Relaxed structures from a DFT study of an O vacancy near the interface of amorphous Al2O3 on amorphous InGa3Zn2O8

They can include metastable forms and reference structures, such as a clean host or a free molecule. Learned potentials proposed many of the starting structures, and made any amorphous part.

A periodic cell (Al52Ga30In10O157Zn20, charge +2), relaxed in r2SCAN:
269
Lattice="11 0 0 0 11 0 0 0 25.3497" pbc="T T T"
Ga 8.23 3.644 0.003
O 7.799 9.29 0.206
O 0.21 9.894 0.332
In 2.363 3.789 0.45
Zn 7.203 0.107 0.62
Zn 3.575 0.637 0.671
Ga 5.488 5.134 0.895
O 5.896 7.05 0.957
Ga 9.499 9.03 0.985
O 5.753 3.126 1.139
O 3.64 5.393 1.108
Ga 3.195 7.214 1.052
In 10.909 6.123 1.338
O 1.389 7.702 1.264
O 9.062 4.211 1.522
O 10.956 1.164 1.65
O 2.959 2.231 1.702
Zn 1.442 9.708 1.849
O 3.276 10.093 1.755
O 6.145 0.327 2.227
Zn 10.548 2.954 2.224
O 8.877 10.435 2.179
O 0.745 4.466 2.422
O 9.82 7.659 2.351
Ga 5.956 2.086 2.608
O 3.948 7.739 2.677
O 6.052 5.308 2.787
Ga 5.708 7.204 2.968
Ga 10.177 0.315 3.155
Zn 7.895 4.434 3.151
O 7.253 8.082 3.305
Ga 2.796 2.044 3.49
O 0.395 9.867 3.542
Ga 3.84 9.913 3.471
O 7.442 2.573 3.577
In 7.229 10.118 3.584
O 4.638 2.553 3.881
O 1.048 6.746 3.949
Ga 10.847 8.094 3.865
Zn 4.77 4.6 3.997
O 2.841 0.38 4.149
O 10.085 1.974 4.092
Ga 1.288 4.842 4.157
Zn 2.948 7.116 4.327
Zn 8.375 7.125 4.425
O 5.373 9.849 4.453
O 1.734 2.955 4.633
O 3.11 5.174 4.744
O 8.561 5.311 4.686
O 8.768 10.862 4.86
Ga 8.329 1.739 5.001
O 5.083 7.202 5.008
O 2.933 8.938 4.974
Zn 1.597 10.379 5.132
O 9.827 8.023 5.419
Ga 5.356 2.443 5.626
O 5.897 4.204 5.674
O 6.641 1.172 5.841
Zn 10.762 2.865 5.819
O 0.519 4.696 5.884
Ga 4.595 8.832 5.937
Zn 4.806 5.925 6.369
O 8.815 2.808 6.469
In 2.419 3.87 6.624
In 7.748 4.839 6.591
O 0.493 10.246 6.639
Zn 10.766 6.288 6.714
In 9.23 9.718 6.677
O 3.973 2.405 6.805
O 4.522 10.463 6.947
O 7.164 9.263 7.095
Ga 6.299 10.869 7.167
O 1.419 7.052 7.376
O 0.958 2.406 7.464
O 9.23 5.792 7.629
O 6.28 6.123 7.627
O 3.694 5.11 7.749
Zn 1.494 0.53 7.821
O 4.227 8.085 7.764
Ga 0.895 8.712 7.759
O 9.028 0.263 8.146
O 10.14 8.694 8.357
Ga 4.505 1.935 8.506
In 8.121 2.159 8.482
O 6.197 1.162 8.551
O 7.155 4.019 8.726
Zn 2.938 6.726 8.723
Ga 3.895 9.845 8.66
In 6.222 7.902 8.764
O 2.024 9.665 8.781
Ga 5.423 4.882 8.892
O 3.229 0.753 8.956
Ga 0.402 2.746 9.243
Zn 8.864 5.107 9.379
O 9.668 3.229 9.551
O 5.51 9.723 9.621
O 4.591 3.325 9.694
O 0.301 0.909 9.786
O 1.659 3.976 9.798
Ga 9.531 7.899 9.879
Ga 9.639 10.985 9.893
O 4.866 6.333 9.952
O 7.798 7.349 9.967
Zn 1.977 0.107 10.411
Zn 6.334 0.228 10.539
O 10.065 6.257 10.491
O 8.208 1.041 10.566
O 2.065 6.983 10.554
Ga 3.127 3.37 10.824
O 9.855 9.466 10.954
In 0.797 5.412 11.214
O 3.037 9.792 11.262
O 2.496 1.786 11.525
In 9.188 2.607 11.715
Zn 7.913 6.354 11.749
Ga 4.497 6.379 11.769
Ga 2.212 8.303 11.872
O 5.341 1.025 12.011
O 3.539 4.713 12.029
O 0.028 3.554 12.052
O 8.184 4.46 12.084
O 6.128 6.914 12.406
Zn 3.724 0.134 12.517
O 10.31 1.044 12.785
Ga 1.091 1.548 12.77
Ga 9.893 9.12 12.834
O 3.516 7.485 12.942
O 8.532 7.869 12.96
O 0.662 8.349 12.988
O 0.701 5.662 13.307
Ga 6.193 1.868 13.373
O 1.995 0.043 13.454
Ga 6.768 8.262 13.536
O 8.041 2.115 13.603
O 5.991 3.682 13.628
Al 0.173 4.08 13.846
Zn 4.109 4.134 13.757
Al 7.823 4.112 13.796
O 6.571 10.056 13.753
O 1.373 2.785 14.036
Al 0.734 7.089 14.282
O 9.727 10.034 14.426
Ga 9.455 0.942 14.571
O 9.539 4.037 14.563
O 7.508 5.621 14.769
Al 3.769 7.518 14.783
O 4.218 5.719 14.987
O 5.525 1.375 15.086
O 5.779 7.632 15.073
O 3.402 9.316 15.068
Al 2.029 10.478 15.104
O 2.127 6.846 15.276
O 10.355 7.295 15.326
Al 6.489 10.859 15.294
O 3.317 3.445 15.501
Al 5.889 5.805 15.604
Al 8.793 6.505 15.71
Al 1.514 2.516 15.808
Al 2.559 5.155 15.845
O 8.081 0.378 15.903
O 10.562 1.911 15.863
O 0.85 4.308 15.859
Al 9.973 9.009 15.941
O 2.329 0.949 16.025
O 0.713 9.663 16.021
Al 4.822 2.706 16.146
O 8.286 8.227 16.069
Al 9.852 3.572 16.359
O 5.855 4.136 16.451
O 5.77 9.829 16.506
Al 6.611 8.23 16.719
Al 4.104 9.375 16.71
O 8.154 2.881 16.947
O 9.041 5.192 16.919
O 4.131 7.668 17.026
O 6.732 6.387 17.163
Al 7.367 4.431 17.342
Al 8.048 1.219 17.466
O 4.39 1.953 17.644
O 2.66 5.318 17.596
O 2.97 10.203 17.655
O 1.631 2.573 17.757
Al 1.21 9.633 17.752
Al 2.764 1.031 17.896
Al 2.953 6.992 18.144
O 10.262 9.126 18.092
O 10.407 3.477 18.177
O 1.485 7.97 18.231
O 6.618 0.642 18.343
Al 1.287 4.346 18.325
O 6.924 8.565 18.447
O 9.436 0.815 18.491
Al 0.006 1.808 18.527
O 0.988 0.217 18.579
O 0.214 5.738 18.596
Al 9.55 5.068 18.92
Al 7.329 6.859 18.908
Al 10.838 7.45 18.941
O 7.569 4.792 19.069
O 9.076 6.873 19.068
Al 5.205 1.579 19.199
Al 9.519 10.237 19.343
Al 6.462 10.09 19.355
O 3.484 0.954 19.662
O 4.839 9.368 19.725
O 3.549 6.813 19.784
O 5.989 2.955 20.133
O 1.989 4.242 20.056
O 6.06 6.485 20.109
O 0.547 1.897 20.249
O 8.019 10.042 20.248
Al 1.063 0.144 20.473
Al 6.228 4.734 20.487
O 5.794 0.499 20.648
O 9.851 4.686 20.648
O 2.204 9.742 20.623
O 0.26 7.508 20.67
Al 4.978 7.842 20.683
Al 3.866 10.512 20.684
Al 3.012 5.509 20.819
O 10.514 10.313 20.767
Al 1.386 3.037 21.23
Al 6.599 1.878 21.468
O 4.446 4.663 21.465
Al 0.118 5.824 21.504
Al 1.797 8.139 21.543
O 6.283 8.552 21.772
O 1.863 6.249 21.925
O 3.657 8.125 21.95
Al 7.676 9.524 21.909
O 8.28 2.302 21.995
O 7.249 4.864 22.009
Al 8.94 4.2 22.099
O 2.753 2.419 22.236
O 1.075 0.38 22.279
O 0.51 4.018 22.372
O 3.98 10.908 22.521
Al 10.7 10.161 22.584
Al 4.16 3.392 22.669
O 9.864 6.023 22.749
O 9.174 9.032 22.723
O 7.173 0.009 22.943
O 5.668 2.458 22.874
Al 2.528 0.809 23.069
O 0.858 8.799 23.067
Al 8.489 1.249 23.439
Al 6.63 5.74 23.416
Al 9.32 7.452 23.533
Al 5.438 10.671 23.522
Al 4.204 7.858 23.567
O 5.085 6.387 23.721
O 10.013 0.455 23.86
O 9.316 3.777 23.878
Al 0.077 4.012 24.045
O 7.671 7.029 24.046
O 5.363 9.065 24.284
O 4.011 3.409 24.442
O 2.112 0.517 24.735
Al 5.634 2.541 24.742
O 2.854 7.941 24.703
O 6.668 4.522 24.775
Al 1.025 8.367 24.812
O 5.247 0.763 24.935
O 7.655 1.875 24.943
O 0.626 2.63 24.968
O 10.258 7.644 25.044
O 0.868 5.211 25.068
Al 6.626 8.067 25.065
Al 0.365 0.828 25.223

A periodic cell (Al52Ga30In10O157Zn20), relaxed in r2SCAN:
269
Lattice="11 0 0 0 11 0 0 0 25.3497" pbc="T T T"
Ga 8.236 3.653 0.004
O 7.836 9.303 0.172
O 0.222 9.894 0.304
In 2.349 3.807 0.48
Zn 7.391 0.146 0.708
Zn 3.577 0.64 0.683
Ga 5.495 5.147 0.905
O 5.885 7.069 0.937
Ga 3.206 7.231 1.05
Ga 9.522 9.025 0.974
O 5.745 3.142 1.13
O 3.647 5.411 1.095
O 1.393 7.701 1.241
In 10.913 6.11 1.348
O 9.086 4.237 1.507
O 10.972 1.161 1.641
O 2.974 2.234 1.696
O 3.276 10.067 1.718
Zn 1.434 9.71 1.846
O 8.878 10.47 2.134
O 6.16 0.334 2.198
Zn 10.546 2.956 2.241
O 9.827 7.675 2.329
O 0.81 4.435 2.375
Ga 5.954 2.089 2.598
O 3.951 7.75 2.68
O 6.058 5.325 2.779
Ga 5.712 7.216 2.993
Zn 7.911 4.463 3.148
Ga 10.178 0.323 3.159
O 7.264 8.106 3.275
Ga 3.832 9.886 3.442
Ga 2.8 2.041 3.487
O 7.451 2.596 3.541
O 0.389 9.862 3.529
In 7.222 10.14 3.6
O 4.641 2.553 3.875
O 1.044 6.727 3.886
Ga 10.843 8.083 3.858
Zn 4.778 4.598 3.993
O 2.836 0.362 4.106
O 10.092 2.01 4.065
Ga 1.302 4.824 4.137
Zn 2.934 7.11 4.322
O 5.358 9.851 4.439
Zn 8.348 7.171 4.465
O 1.745 2.952 4.633
O 3.115 5.185 4.739
O 8.561 5.348 4.681
O 8.803 10.884 4.822
Ga 8.335 1.766 4.973
O 5.112 7.206 4.996
O 2.928 8.925 4.968
Zn 1.596 10.377 5.119
O 9.854 8.014 5.435
Ga 5.353 2.45 5.629
O 5.903 4.21 5.666
O 6.646 1.17 5.806
Zn 10.77 2.868 5.818
O 0.514 4.71 5.857
Ga 4.595 8.836 5.927
Zn 4.831 5.922 6.359
O 8.811 2.83 6.45
In 2.413 3.894 6.641
In 7.767 4.856 6.586
Zn 10.763 6.313 6.668
In 9.247 9.739 6.67
O 0.525 10.254 6.654
O 3.966 2.408 6.807
O 4.521 10.474 6.941
O 7.169 9.268 7.087
Ga 6.306 10.88 7.144
O 1.414 7.051 7.405
O 0.951 2.416 7.468
O 9.243 5.824 7.636
O 6.301 6.136 7.622
O 4.24 8.09 7.745
Zn 1.552 0.556 7.775
O 3.722 5.121 7.757
Ga 0.904 8.723 7.777
O 9.037 0.28 8.14
O 10.151 8.746 8.397
O 6.198 1.158 8.547
Ga 4.51 1.944 8.506
In 8.12 2.166 8.454
Ga 3.905 9.846 8.65
O 7.163 4.032 8.744
Zn 2.959 6.745 8.707
In 6.248 7.922 8.743
O 2.045 9.645 8.821
Ga 5.435 4.894 8.89
O 3.226 0.764 8.969
Ga 0.397 2.739 9.246
Zn 8.881 5.102 9.364
O 9.657 3.228 9.552
O 5.492 9.711 9.644
O 4.608 3.327 9.71
O 0.288 0.923 9.847
O 1.67 3.975 9.797
Ga 9.535 7.901 9.886
Ga 9.644 10.962 9.88
O 4.878 6.349 9.952
O 7.797 7.375 9.998
Zn 1.956 0.093 10.4
Zn 6.333 0.222 10.528
O 10.057 6.258 10.519
O 8.202 1.008 10.58
O 2.1 7.002 10.576
Ga 3.139 3.375 10.822
O 9.865 9.459 10.991
In 0.822 5.434 11.169
O 3.018 9.823 11.318
O 2.51 1.81 11.575
In 9.154 2.579 11.681
Zn 7.921 6.342 11.74
Ga 4.496 6.394 11.758
Ga 2.218 8.318 11.897
O 5.352 1.031 12.024
O 0.017 3.536 11.979
O 3.536 4.728 12.036
O 8.213 4.453 12.13
O 6.134 6.89 12.429
Zn 3.704 0.191 12.514
O 10.309 1.094 12.845
Ga 1.094 1.587 12.801
Ga 9.894 9.102 12.849
O 3.527 7.488 12.962
O 8.544 7.837 13.004
O 0.675 8.347 13.029
O 0.662 5.652 13.3
Ga 6.194 1.872 13.383
O 1.983 0.09 13.494
Ga 6.776 8.248 13.539
O 8.037 2.126 13.642
O 5.99 3.684 13.658
Al 0.077 4.067 13.692
Zn 4.112 4.149 13.753
Al 7.826 4.095 13.823
O 6.591 10.041 13.769
O 1.292 2.86 14.09
Al 0.733 7.067 14.293
O 9.732 10.027 14.441
Ga 9.463 0.942 14.593
O 9.564 4.046 14.598
O 7.517 5.604 14.797
Al 3.772 7.511 14.792
O 4.23 5.715 15.01
O 5.531 1.367 15.1
O 5.787 7.626 15.086
O 3.389 9.309 15.082
Al 2.024 10.485 15.122
O 2.13 6.81 15.279
Al 6.5 10.855 15.299
O 10.367 7.284 15.353
O 3.32 3.438 15.498
Al 5.897 5.799 15.617
Al 8.801 6.498 15.725
O 8.09 0.369 15.92
O 10.563 1.905 15.91
Al 1.485 2.518 15.851
Al 2.594 5.143 15.885
O 2.325 0.958 16.041
Al 9.977 9.002 15.951
O 0.712 9.666 16.041
Al 4.824 2.7 16.15
O 0.898 4.292 16.141
O 8.292 8.217 16.088
Al 9.872 3.571 16.393
O 5.853 4.13 16.471
O 5.774 9.829 16.51
Al 6.611 8.226 16.728
Al 4.107 9.382 16.713
O 9.041 5.186 16.937
O 8.153 2.875 16.952
O 4.143 7.68 17.035
O 6.731 6.383 17.177
Al 7.37 4.423 17.354
Al 8.054 1.215 17.478
O 2.732 5.33 17.629
O 4.393 1.95 17.651
O 2.97 10.205 17.66
O 1.632 2.529 17.813
Al 1.212 9.629 17.768
Al 2.766 1.029 17.916
O 10.263 9.115 18.104
O 10.383 3.46 18.213
Al 1.263 4.357 18.209
Al 2.971 7.005 18.158
O 1.492 7.966 18.231
O 6.621 0.635 18.346
O 9.437 0.808 18.506
O 6.926 8.562 18.455
O 0.978 0.198 18.606
Al 0.009 1.804 18.558
O 0.202 5.744 18.565
Al 9.553 5.062 18.93
Al 7.328 6.855 18.918
Al 10.839 7.442 18.942
O 7.568 4.786 19.079
O 9.073 6.87 19.086
Al 5.21 1.571 19.205
Al 6.466 10.086 19.369
Al 9.528 10.231 19.355
O 3.493 0.943 19.67
O 4.839 9.367 19.723
O 3.547 6.836 19.801
O 1.956 4.259 20.023
O 5.996 2.944 20.131
O 6.048 6.475 20.101
O 0.537 1.881 20.279
O 8.025 10.046 20.253
Al 1.063 0.133 20.491
Al 6.216 4.726 20.49
O 5.802 0.493 20.648
O 2.206 9.733 20.617
O 9.856 4.683 20.651
O 0.272 7.495 20.665
Al 4.981 7.84 20.687
Al 3.867 10.5 20.698
Al 2.999 5.5 20.79
O 10.516 10.302 20.782
Al 1.385 3.055 21.208
O 4.434 4.649 21.427
Al 6.598 1.872 21.48
Al 0.13 5.815 21.51
Al 1.807 8.134 21.545
O 6.305 8.538 21.745
O 1.879 6.25 21.922
Al 7.677 9.532 21.915
O 8.277 2.307 21.993
O 7.244 4.871 22.003
O 3.667 8.155 21.951
Al 8.936 4.217 22.102
O 2.749 2.425 22.217
O 1.091 0.359 22.29
O 0.523 4.035 22.366
O 3.989 10.917 22.52
Al 10.705 10.154 22.599
Al 4.148 3.407 22.663
O 9.85 6.03 22.73
O 9.174 9.034 22.723
O 7.166 0.024 22.933
O 5.664 2.481 22.869
Al 2.537 0.822 23.074
O 0.861 8.785 23.058
Al 8.492 1.256 23.439
Al 6.629 5.745 23.417
Al 9.317 7.453 23.534
Al 4.216 7.861 23.563
Al 5.437 10.695 23.553
O 5.07 6.373 23.658
O 10.014 0.454 23.849
O 9.32 3.783 23.867
Al 0.084 4.009 24.041
O 7.664 7.038 24.042
O 5.382 9.068 24.266
O 3.991 3.433 24.429
O 2.119 0.523 24.732
Al 5.601 2.559 24.744
O 2.867 7.948 24.69
O 6.672 4.529 24.767
Al 1.033 8.356 24.807
O 5.205 0.802 24.917
O 7.678 1.872 24.95
O 0.63 2.624 24.945
O 0.867 5.22 25.047
O 10.269 7.641 25.025
Al 6.646 8.094 25.077
Al 0.377 0.83 25.224

A periodic cell (Al52Ga30In10O157Zn20, charge +2), relaxed in HSE06:
269
Lattice="11 0 0 0 11 0 0 0 25.3497" pbc="T T T"
O 7.837 9.298 0.217
In 2.406 3.857 0.323
O 0.289 9.981 0.303
Zn 7.131 0.085 0.588
Zn 3.565 0.742 0.675
Ga 5.541 5.125 0.877
O 5.996 7.022 0.898
O 3.699 5.426 1.008
Ga 3.287 7.25 0.985
Ga 9.546 9.105 1.013
O 5.774 3.111 1.108
O 1.502 7.813 1.246
O 9.018 4.17 1.417
In 0.06 6.279 1.434
O 0.006 1.219 1.607
Zn 10.717 3.103 1.646
O 2.921 2.35 1.672
O 3.323 10.195 1.767
Zn 1.487 9.8 1.85
O 6.175 0.352 2.232
O 8.937 10.492 2.209
O 0.689 4.559 2.449
O 9.884 7.754 2.394
Ga 6.012 2.115 2.61
O 4.036 7.759 2.595
O 6.083 5.305 2.753
Ga 5.77 7.201 2.902
Ga 10.246 0.434 3.11
Zn 7.989 4.384 3.12
O 7.28 8.096 3.288
Ga 2.811 2.135 3.465
O 0.432 9.956 3.541
Ga 3.884 10.039 3.482
O 7.476 2.556 3.613
In 7.257 10.121 3.561
O 4.666 2.594 3.848
O 1.071 6.814 3.89
Ga 10.898 8.197 3.912
Zn 4.793 4.653 3.993
O 2.863 0.478 4.145
Ga 1.284 4.888 4.162
Zn 2.995 7.167 4.22
O 10.096 1.84 4.284
Zn 8.448 7.14 4.373
O 5.405 9.892 4.457
O 1.765 3.024 4.627
O 3.113 5.234 4.703
O 8.532 5.325 4.662
O 2.954 8.995 4.896
O 5.073 7.226 4.983
O 8.623 10.8 4.973
Ga 8.331 1.695 5.059
Zn 1.629 10.444 5.132
O 9.853 8.054 5.431
Ga 5.336 2.484 5.614
O 5.866 4.241 5.673
Zn 10.734 2.901 5.842
O 6.611 1.234 5.909
O 0.516 4.732 5.878
Ga 4.592 8.845 5.899
Zn 4.779 5.975 6.375
O 8.768 2.844 6.496
In 2.408 3.885 6.605
In 7.718 4.854 6.561
Zn 10.75 6.303 6.733
In 9.18 9.71 6.707
O 0.55 10.271 6.666
O 3.961 2.429 6.799
O 4.494 10.464 6.934
O 7.127 9.275 7.173
Ga 6.266 10.883 7.16
O 1.373 7.083 7.429
O 0.941 2.464 7.486
O 9.184 5.812 7.604
O 6.255 6.125 7.636
O 3.662 5.12 7.737
O 4.213 8.084 7.722
Zn 1.457 0.578 7.843
Ga 0.883 8.754 7.792
O 9.012 0.284 8.149
O 10.118 8.731 8.369
Ga 4.472 1.935 8.494
In 8.076 2.164 8.468
O 6.157 1.146 8.583
Ga 3.869 9.834 8.627
O 7.112 4.015 8.732
Zn 2.917 6.739 8.718
In 6.188 7.906 8.763
O 3.185 0.757 8.934
Ga 5.388 4.886 8.882
O 2.03 9.617 8.868
Ga 0.369 2.762 9.264
Zn 8.838 5.098 9.338
O 9.624 3.217 9.543
O 5.439 9.701 9.641
O 4.54 3.325 9.68
O 0.291 0.914 9.778
O 1.631 3.981 9.832
Ga 9.484 7.907 9.867
Ga 9.626 10.994 9.884
O 4.836 6.331 9.953
O 7.76 7.354 9.974
Zn 1.985 0.115 10.427
Zn 6.283 0.221 10.54
O 10.04 6.264 10.453
O 8.191 1.026 10.577
O 2.078 6.972 10.598
Ga 3.103 3.371 10.84
O 9.822 9.467 10.952
In 0.763 5.442 11.178
O 2.985 9.809 11.36
O 2.467 1.801 11.574
In 9.132 2.586 11.701
Zn 7.866 6.341 11.753
Ga 4.462 6.374 11.769
Ga 2.205 8.292 11.913
O 10.966 3.561 11.967
O 3.556 4.695 12.045
O 5.331 1.008 12.055
O 8.177 4.448 12.128
O 6.091 6.905 12.418
Zn 3.716 0.113 12.588
O 10.313 1.111 12.833
Ga 9.867 9.082 12.814
Ga 1.104 1.557 12.853
O 3.495 7.456 12.982
O 8.496 7.858 12.959
O 0.636 8.316 12.999
O 0.644 5.633 13.285
Ga 6.185 1.85 13.41
O 1.984 0.074 13.541
Ga 6.737 8.243 13.549
O 8.03 2.105 13.623
O 5.989 3.658 13.676
Al 0.047 4.054 13.685
Zn 4.119 4.146 13.779
Al 7.81 4.088 13.831
O 6.541 10.031 13.791
O 1.274 2.868 14.096
Al 0.714 7.042 14.275
O 9.715 10.029 14.386
Ga 9.442 0.948 14.584
O 9.543 4.033 14.595
O 7.502 5.591 14.806
Al 3.743 7.483 14.831
O 4.219 5.698 15.034
O 5.519 1.354 15.116
O 5.789 7.606 15.101
O 3.362 9.287 15.086
Al 1.997 10.459 15.173
O 2.096 6.769 15.273
O 10.328 7.267 15.3
Al 6.479 10.838 15.325
O 3.302 3.423 15.508
Al 5.888 5.781 15.642
Al 8.78 6.476 15.746
O 8.081 0.351 15.914
O 10.543 1.898 15.895
Al 1.448 2.504 15.866
Al 2.568 5.114 15.897
Al 9.952 8.983 15.857
O 2.282 0.947 16.057
O 8.295 8.213 16.091
O 0.655 9.641 16.061
Al 4.805 2.69 16.168
O 0.862 4.269 16.167
Al 9.874 3.566 16.406
O 5.849 4.113 16.495
O 5.752 9.803 16.528
Al 6.613 8.213 16.729
Al 4.083 9.354 16.72
O 8.16 2.853 16.946
O 9.047 5.172 16.946
O 4.101 7.644 16.997
O 6.751 6.366 17.183
Al 7.385 4.395 17.356
Al 8.059 1.195 17.478
O 4.362 1.909 17.648
O 2.702 5.309 17.633
O 2.913 10.167 17.634
O 1.601 2.508 17.826
Al 1.151 9.587 17.802
Al 2.727 0.993 17.918
Al 1.251 4.334 18.231
Al 2.953 6.98 18.151
O 10.287 9.085 18.215
O 6.624 0.61 18.348
O 10.36 3.445 18.259
O 1.478 7.927 18.265
O 9.433 0.793 18.518
O 6.931 8.535 18.454
O 0.965 0.182 18.627
Al -0.001 1.79 18.587
O 0.199 5.706 18.665
Al 7.338 6.838 18.917
Al 9.548 5.036 18.997
Al 10.831 7.42 19.006
O 7.583 4.725 19.089
O 9.068 6.829 19.128
Al 5.184 1.515 19.181
Al 6.469 10.053 19.364
Al 9.535 10.227 19.385
O 3.48 0.884 19.662
O 4.838 9.328 19.692
O 3.594 6.802 19.767
O 1.996 4.228 20.013
O 5.976 2.889 20.116
O 6.072 6.436 20.095
O 0.537 1.874 20.306
O 8.025 10.015 20.259
Al 1.065 0.123 20.502
Al 6.205 4.684 20.457
O 5.775 0.428 20.635
O 2.186 9.704 20.625
O 0.248 7.466 20.736
Al 4.996 7.805 20.652
Al 3.857 10.437 20.684
O 9.82 4.706 20.777
Al 3.037 5.476 20.755
O 10.505 10.325 20.819
Al 1.433 3.038 21.203
Al 6.562 1.795 21.431
O 4.469 4.627 21.408
Al 0.204 5.78 21.561
Al 1.816 8.114 21.556
O 6.316 8.495 21.729
O 8.26 2.177 21.919
O 1.958 6.255 21.889
O 3.695 8.166 21.918
Al 7.705 9.458 21.906
Al 8.816 3.932 21.991
O 7.238 4.788 21.971
O 2.808 2.386 22.163
O 1.111 0.342 22.304
O 0.662 4.041 22.382
O 3.989 10.88 22.526
Al 4.194 3.364 22.61
Al 10.727 10.146 22.606
O 9.208 8.996 22.74
O 5.683 2.408 22.843
O 7.179 10.952 22.925
Al 2.564 0.828 23.04
O 10.284 6.039 23.06
O 0.882 8.791 23.083
Al 8.473 1.174 23.411
Al 6.684 5.728 23.369
Al 4.273 7.876 23.516
Al 5.449 10.665 23.514
O 5.159 6.414 23.645
Al 9.458 7.453 23.598
O 9.272 3.799 23.738
O 10.024 0.466 23.838
Al 10.994 4.357 23.958
O 7.775 6.988 23.996
O 5.444 9.056 24.254
O 4.031 3.394 24.377
O 2.116 0.75 24.714
Al 5.656 2.539 24.709
O 6.652 4.495 24.711
O 2.928 7.99 24.659
Al 1.089 8.431 24.826
O 5.258 0.759 24.923
O 7.653 1.861 24.873
O 0.437 2.829 25.013
Al 6.716 8.044 25.014
O 0.939 5.314 25.134
O 10.308 7.74 25.133
Al 0.361 0.922 25.168
Ga 8.227 3.631 25.244
